Relaxed structures: C2/c LuNbO4(110) on Pnnm CaBr2(110)

4 cells of LuNbO4(110) on 3 of CaBr2(110), with [001] along [1-11]; the film is strained by +4.6% and −0.6% in the plane and −1.2% along its normal. The learned potential PET-MAD placed the film on the substrate, for up to three pairs of terminations. DFT then relaxed up to 6 Å on each side of the interface, with the rest of the substrate held and the rest of the film rigid, and the same atoms of each slab alone.

The interface (48 Br, 24 Ca, 32 Lu, 32 Nb and 128 O atoms), relaxed in r2SCAN+rVV10:
264
Lattice="4.3331 9.5426 0 -8.6662 9.5426 0 0 0 50.4" pbc="T T F"
Br -4.334 9.337 6.684
Br -0.001 9.337 6.684
Br -4.334 18.88 6.684
Br -2.166 5.943 7.915
Br 2.167 5.943 7.915
Br -2.166 15.486 7.915
Ca -6.501 8.947 8.426
Ca -2.168 8.947 8.426
Ca 2.165 8.948 8.426
Ca 0.002 4.182 8.656
Ca -4.332 13.724 8.656
Ca 0.002 13.724 8.656
Br -6.496 11.882 8.98
Br -2.163 11.882 8.98
Br 2.17 11.882 8.98
Br -4.334 8.627 10.417
Br -0.001 8.627 10.417
Br -4.334 18.169 10.417
Br -0.001 4.705 11.413
Br -4.333 14.247 11.413
Br -0.001 14.247 11.413
Br -6.5 11.011 13.03
Br -2.167 11.011 13.03
Br 2.166 11.011 13.03
Ca -2.166 4.346 13.275
Ca -4.333 9.117 13.275
Ca 0 9.117 13.275
Ca -6.5 13.889 13.275
Ca -2.167 13.889 13.275
Ca -4.333 18.66 13.275
Br -6.5 7.224 13.519
Br -2.167 7.224 13.519
Br 2.167 7.224 13.519
Br 0 4.186 15.177
Br -4.333 13.729 15.177
Br 0 13.729 15.177
Br -4.333 9.49 16.139
Br 0 9.49 16.139
Br -4.333 19.032 16.139
Br -2.166 6.452 17.797
Br 2.166 6.452 17.797
Br -2.167 15.995 17.797
Ca 0 4.559 18.041
Ca -6.5 9.33 18.041
Ca -2.167 9.33 18.041
Ca 2.167 9.33 18.041
Ca -4.333 14.101 18.041
Ca 0 14.101 18.041
Br -2.167 2.665 18.286
Br -6.5 12.208 18.286
Br -2.166 12.208 18.286
Br -4.355 9.04 19.868
Br -0.002 9.273 19.946
Br -4.478 18.552 19.996
Br -0.036 14.165 20.818
Br 0.487 5.613 20.856
Br -4.186 14.528 21.056
Ca 0.035 11.357 21.923
Ca 2.837 7.257 21.959
Br -1.476 2.617 22.243
Ca -1.966 5.384 22.267
Br -2.805 10.699 22.803
Br 1.224 9.242 23.424
Br -3.735 18.374 23.611
Br -3.655 7.075 23.762
Br -6.331 11.954 23.836
Ca -3.604 13.251 23.782
Br -0.542 13.193 24.031
Ca -5.099 9.317 24.271
Br -5.373 15.44 24.458
Br -0.528 5.831 24.596
Ca -0.96 1.545 24.953
O -4.041 13.104 26.026
O -2.01 3.289 26.091
O -6.327 8.505 26.098
O 0.046 8.459 26.217
O -3.679 9.281 26.248
Lu -2.055 7.672 26.346
Lu -4.21 17.349 26.387
O 3.03 9.447 26.488
Lu -6.269 12.591 26.542
Lu 0.1 12.489 26.603
O 0.398 1.997 26.795
O -1.351 14.084 26.886
O 0.937 4.543 26.981
O -1.793 11.416 26.969
O -4.027 6.904 27.1
O 2.458 7.049 27.163
Nb -0.9 4.23 27.301
Nb 1.331 8.945 27.359
Nb -5.126 8.999 27.412
Nb -3.081 13.822 27.462
O -5.706 10.842 27.634
O -3.577 15.652 27.614
O -1.448 5.996 27.666
O 0.802 10.782 27.697
O -3.475 4.066 28.234
O -1.622 8.711 28.18
O -7.913 8.824 28.194
O -5.468 13.674 28.215
Nb 0.115 1.027 28.429
Nb 2.245 5.776 28.536
Nb -2.043 10.516 28.537
Nb -4.284 5.77 28.551
O -1.011 3.211 28.894
O -5.437 7.938 29.003
O 0.992 8.094 29.037
O -3.174 12.645 28.983
O -3.8 10.044 29.205
O 2.825 10.144 29.3
O -1.622 14.894 29.383
O 0.646 5.449 29.456
O -7.46 11.501 29.62
Lu -0.913 7.085 29.683
O -0.929 11.447 29.723
Lu -5.177 11.817 29.695
Lu 1.318 11.821 29.695
O -5.329 16.246 29.733
Lu -3.062 16.628 29.695
O -3.176 6.655 29.76
Lu 0.257 3.683 30.834
Lu -4.107 8.423 30.824
Lu 2.395 8.447 30.831
O -1.822 8.873 30.782
Lu -1.906 13.197 30.848
O -6.135 13.588 30.793
O 0.354 13.594 30.808
O -3.974 18.387 30.808
O -1.242 5.417 31.243
O -5.572 10.205 31.228
O -3.414 14.968 31.249
O 0.94 10.204 31.255
O -1.763 2.803 31.535
O -6.096 7.575 31.535
O 0.403 7.575 31.535
O -3.93 12.346 31.535
Nb -2.91 4.949 32.042
Nb -7.243 9.721 32.042
Nb -0.744 9.721 32.042
Nb -5.077 14.492 32.042
O 0.747 1.888 32.346
O -3.586 6.659 32.346
O 2.913 6.659 32.346
O -1.42 11.43 32.346
O 0.791 4.727 32.757
O -3.541 9.498 32.757
O 2.958 9.498 32.757
O -1.375 14.27 32.757
Nb 0.104 6.434 33.06
Nb -4.229 11.205 33.06
Nb 2.271 11.205 33.06
Nb -2.063 15.977 33.06
O -3.201 3.802 33.561
O -7.534 8.573 33.561
O -1.035 8.573 33.561
O -5.368 13.344 33.561
O -1.563 5.936 33.872
O -5.896 10.707 33.872
O 0.604 10.707 33.872
O -3.729 15.479 33.872
O -0.985 2.537 34.3
Lu 1.289 2.949 34.26
O -5.318 7.309 34.3
O 1.181 7.309 34.3
Lu -3.044 7.721 34.26
Lu 3.456 7.721 34.26
O -3.152 12.08 34.3
Lu -0.877 12.492 34.26
Lu -1.914 4.293 35.428
O 0.361 4.7 35.385
Lu -6.247 9.064 35.428
Lu 0.253 9.064 35.428
O -3.972 9.471 35.385
O 2.528 9.471 35.385
Lu -4.08 13.835 35.428
O -1.805 14.242 35.385
O -3.397 6.074 35.821
O -7.73 10.845 35.821
O -1.23 10.845 35.821
O -5.563 15.616 35.821
O -1.753 8.204 36.119
O -6.086 12.975 36.119
O 0.414 12.975 36.119
O -3.919 17.746 36.119
Nb -0.733 0.807 36.627
Nb -5.066 5.579 36.627
Nb 1.433 5.579 36.627
Nb -2.9 10.35 36.627
O -1.409 2.517 36.93
O -5.742 7.288 36.93
O 0.757 7.288 36.93
O -3.576 12.059 36.93
O -1.364 5.356 37.341
O -5.698 10.127 37.341
O 0.802 10.127 37.341
O -3.531 14.899 37.341
Nb -2.052 7.063 37.645
Nb -6.385 11.834 37.645
Nb 0.114 11.834 37.645
Nb -4.219 16.606 37.645
O 1.142 4.431 38.146
O -3.191 9.202 38.146
O 3.309 9.202 38.146
O -1.024 13.973 38.146
O 0.614 1.794 38.456
O -3.719 6.565 38.456
O 2.781 6.565 38.456
O -1.552 11.336 38.456
O -0.971 7.971 38.839
O -5.304 12.742 38.839
O 1.196 12.742 38.839
O -3.137 17.513 38.839
Lu -0.872 3.551 38.879
Lu -5.205 8.322 38.879
Lu 1.294 8.322 38.879
Lu -3.039 13.093 38.879
Lu -4.085 4.928 40.004
O -1.789 5.289 40.049
Lu -8.418 9.699 40.004
Lu -1.918 9.699 40.004
O -6.122 10.06 40.049
O 0.377 10.06 40.049
Lu -6.251 14.471 40.004
O -3.956 14.831 40.049
O -1.22 1.857 40.401
O -5.553 6.628 40.401
O 0.946 6.628 40.401
O -3.387 11.399 40.401
O 0.441 4.038 40.821
O -3.892 8.81 40.821
O 2.607 8.81 40.821
O -1.726 13.581 40.821
Nb -0.659 6.091 41.294
Nb -4.992 10.862 41.294
Nb 1.508 10.862 41.294
Nb -2.825 15.633 41.294
O -1.411 7.842 41.422
O -5.744 12.613 41.422
O 0.756 12.613 41.422
O -3.577 17.384 41.422
O -3.609 5.905 42.093
O -7.942 10.677 42.093
O -1.443 10.677 42.093
O -5.776 15.448 42.093
Nb 0.155 2.948 42.42
Nb -4.178 7.719 42.42
Nb 2.321 7.719 42.42
Nb -2.012 12.49 42.42
O -0.998 4.987 42.786
O -5.331 9.758 42.786
O 1.168 9.758 42.786
O -3.165 14.529 42.786
O -1.557 2.494 43.096
Lu -3.029 4.095 43.13
O -5.89 7.265 43.096
O 0.609 7.265 43.096
Lu -7.362 8.866 43.13
Lu -0.862 8.866 43.13
O -3.724 12.036 43.096
Lu -5.195 13.638 43.13
O 1.402 3.452 43.666
O -2.931 8.223 43.666
O 3.569 8.223 43.666
O -0.764 12.994 43.666

The strained slab of C2/c LuNbO4(110) alone (32 Lu, 32 Nb and 128 O atoms), relaxed in r2SCAN+rVV10:
192
Lattice="4.3331 9.5426 0 -8.6662 9.5426 0 0 0 30.72" pbc="T T F"
O -2.053 3.709 6.596
O -6.387 8.481 6.596
O 0.113 8.481 6.596
O -4.22 13.253 6.596
Lu -1.965 7.855 7.119
Lu -6.299 12.627 7.119
Lu 0.201 12.626 7.119
Lu -4.132 17.398 7.119
O 0.896 4.655 7.162
O -3.438 9.425 7.162
O 3.062 9.427 7.163
O -1.271 14.197 7.162
O 0.356 2.162 7.476
O -3.976 6.933 7.476
O 2.523 6.933 7.476
O -1.81 11.704 7.476
Nb -0.821 4.242 7.843
Nb -5.155 9.014 7.843
Nb 1.345 9.013 7.843
Nb -2.988 13.785 7.843
O -1.374 6.067 8.152
O -5.707 10.838 8.152
O 0.793 10.838 8.152
O -3.541 15.609 8.152
O -3.555 4.094 8.81
O -7.888 8.866 8.81
O -1.388 8.865 8.81
O -5.721 13.637 8.81
Nb 0.041 1.083 8.979
Nb -4.292 5.854 8.979
Nb 2.207 5.854 8.979
Nb -2.125 10.625 8.979
O -1.074 3.161 9.438
O -5.407 7.932 9.438
O 1.092 7.933 9.438
O -3.241 12.704 9.438
O 0.58 5.344 9.84
O -3.753 10.115 9.84
O 2.746 10.115 9.84
O -1.587 14.886 9.84
O -3.16 6.687 10.202
Lu -0.879 7.047 10.228
O -7.493 11.458 10.202
O -0.994 11.458 10.202
Lu -5.212 11.819 10.228
Lu 1.288 11.819 10.228
O -5.327 16.229 10.202
Lu -3.045 16.59 10.228
Lu 0.241 3.655 11.346
Lu -4.091 8.427 11.346
Lu 2.408 8.427 11.346
Lu -1.925 13.198 11.346
O -1.83 8.785 11.363
O -6.163 13.556 11.363
O 0.337 13.556 11.363
O -3.996 18.328 11.363
O -1.247 5.4 11.75
O -5.58 10.171 11.75
O 0.92 10.171 11.75
O -3.414 14.943 11.75
O -1.769 2.775 12.055
O -6.102 7.546 12.055
O 0.398 7.546 12.055
O -3.936 12.317 12.055
Nb -2.916 4.921 12.563
Nb -7.249 9.692 12.563
Nb -0.75 9.692 12.563
Nb -5.083 14.463 12.563
O 0.741 1.859 12.866
O -3.592 6.63 12.866
O 2.907 6.63 12.866
O -1.426 11.402 12.866
O 0.786 4.698 13.277
O -3.547 9.47 13.277
O 2.952 9.47 13.277
O -1.381 14.241 13.277
Nb 0.098 6.405 13.581
Nb -4.235 11.177 13.581
Nb 2.265 11.177 13.581
Nb -2.068 15.948 13.581
O -3.207 3.773 14.082
O -7.54 8.544 14.082
O -1.041 8.544 14.082
O -5.374 13.316 14.082
O -1.568 5.907 14.392
O -5.902 10.678 14.392
O 0.598 10.678 14.392
O -3.735 15.45 14.392
O -0.991 2.509 14.82
Lu 1.283 2.921 14.78
O -5.324 7.28 14.82
O 1.175 7.28 14.82
Lu -3.05 7.692 14.78
Lu 3.45 7.692 14.78
O -3.158 12.051 14.82
Lu -0.883 12.463 14.78
Lu -1.919 4.264 15.948
O 0.355 4.671 15.906
Lu -6.253 9.036 15.948
Lu 0.247 9.036 15.948
O -3.978 9.442 15.906
O 2.522 9.442 15.906
Lu -4.086 13.807 15.948
O -1.811 14.213 15.906
O -3.403 6.045 16.341
O -7.736 10.816 16.341
O -1.236 10.816 16.341
O -5.569 15.588 16.341
O -1.758 8.175 16.639
O -6.092 12.946 16.639
O 0.408 12.946 16.639
O -3.925 17.718 16.639
Nb 1.427 5.55 17.147
Nb -2.906 10.321 17.147
Nb 3.594 10.321 17.147
Nb -0.739 15.092 17.147
O -1.415 2.488 17.45
O -5.748 7.259 17.45
O 0.751 7.26 17.45
O -3.582 12.031 17.45
O -1.37 5.327 17.861
O -5.703 10.098 17.861
O 0.796 10.098 17.861
O -3.537 14.87 17.861
Nb -2.058 7.035 18.165
Nb -6.391 11.806 18.165
Nb 0.109 11.806 18.165
Nb -4.224 16.577 18.165
O 1.136 4.402 18.666
O -3.197 9.174 18.666
O 3.303 9.174 18.666
O -1.03 13.945 18.666
O 0.608 1.765 18.976
O -3.725 6.536 18.976
O 2.775 6.536 18.976
O -1.558 11.307 18.976
Lu -0.878 3.522 19.399
O -0.977 7.942 19.359
Lu -5.211 8.293 19.399
Lu 1.288 8.293 19.399
O -5.31 12.713 19.359
O 1.19 12.713 19.359
Lu -3.045 13.065 19.399
O -3.143 17.484 19.359
Lu -4.091 4.899 20.524
Lu -8.424 9.671 20.524
Lu -1.924 9.671 20.524
Lu -6.257 14.442 20.524
O -1.795 5.26 20.569
O -6.128 10.031 20.569
O 0.371 10.031 20.569
O -3.962 14.803 20.569
O -1.226 1.828 20.921
O -5.559 6.599 20.921
O 0.94 6.599 20.921
O -3.393 11.371 20.921
O 0.435 4.01 21.341
O -3.898 8.781 21.341
O 2.602 8.781 21.341
O -1.732 13.552 21.341
Nb -0.665 6.062 21.814
Nb -4.998 10.834 21.814
Nb 1.502 10.834 21.814
Nb -2.831 15.605 21.814
O -1.417 7.813 21.942
O -5.75 12.584 21.942
O 0.75 12.584 21.942
O -3.583 17.356 21.942
O -3.615 5.877 22.613
O -7.948 10.648 22.613
O -1.449 10.648 22.613
O -5.782 15.419 22.613
Nb 0.149 2.919 22.94
Nb -4.184 7.69 22.94
Nb 2.315 7.69 22.94
Nb -2.018 12.462 22.94
O -1.004 4.958 23.306
O -5.337 9.729 23.306
O 1.162 9.729 23.306
O -3.171 14.5 23.306
O -1.563 2.465 23.616
O -5.896 7.236 23.616
O 0.603 7.236 23.616
O -3.73 12.008 23.616
Lu -3.035 4.066 23.65
Lu -7.368 8.838 23.65
Lu -0.868 8.838 23.65
Lu -5.201 13.609 23.65
O 1.397 3.423 24.186
O -2.937 8.194 24.186
O 3.563 8.194 24.186
O -0.77 12.965 24.186
